Relaxed crystal structures

LiLuMgAs2 (P3m1), relaxed in r2SCAN:
{"group": "P3m1", "cell": {"a": 4.182, "c": 6.869}, "sites": [["Lu", "1a", 0, 0, 0], ["Li", "1b", "1/3", "2/3", 0.3428], ["As", "1b", "1/3", "2/3", 0.752], ["Mg", "1c", "2/3", "1/3", 0.6036], ["As", "1c", "2/3", "1/3", 0.2199]]}

LiLuBeAs2 (P3m1), relaxed in r2SCAN:
{"group": "P3m1", "cell": {"a": 3.98, "c": 6.517}, "sites": [["Lu", "1a", 0, 0, 0], ["Li", "1b", "1/3", "2/3", 0.3603], ["As", "1b", "1/3", "2/3", 0.7315], ["Be", "1c", "2/3", "1/3", 0.6056], ["As", "1c", "2/3", "1/3", 0.2461]]}

Li3Lu3As4 (R-3m), relaxed in r2SCAN:
{"group": "R-3m", "cell": {"a": 4.098, "c": 39.536}, "sites": [["Lu", "3a", 0, 0, 0], ["Lu", "6c", 0, 0, 0.4151], ["As", "6c", 0, 0, 0.2924], ["As", "6c", 0, 0, 0.1239], ["Li", "3b", 0, 0, 0.5], ["Li", "6c", 0, 0, 0.1919]]}

Li3Sc3As4 (R-3m), relaxed in r2SCAN:
{"group": "R-3m", "cell": {"a": 4.008, "c": 38.144}, "sites": [["Sc", "3a", 0, 0, 0], ["Sc", "6c", 0, 0, 0.4139], ["As", "6c", 0, 0, 0.2929], ["As", "6c", 0, 0, 0.1222], ["Li", "3b", 0, 0, 0.5], ["Li", "6c", 0, 0, 0.1931]]}

Li3LuY2As4 (R-3m), relaxed in r2SCAN:
{"group": "R-3m", "cell": {"a": 4.147, "c": 40.116}, "sites": [["Lu", "3a", 0, 0, 0], ["Y", "6c", 0, 0, 0.4149], ["As", "6c", 0, 0, 0.2935], ["As", "6c", 0, 0, 0.1247], ["Li", "3b", 0, 0, 0.5], ["Li", "6c", 0, 0, 0.1915]]}

LiLuZnAs2 (P3m1), relaxed in r2SCAN:
{"group": "P3m1", "cell": {"a": 4.099, "c": 6.688}, "sites": [["Lu", "1a", 0, 0, 0], ["Li", "1b", "1/3", "2/3", 0.3584], ["As", "1b", "1/3", "2/3", 0.7443], ["Zn", "1c", "2/3", "1/3", 0.6047], ["As", "1c", "2/3", "1/3", 0.2302]]}
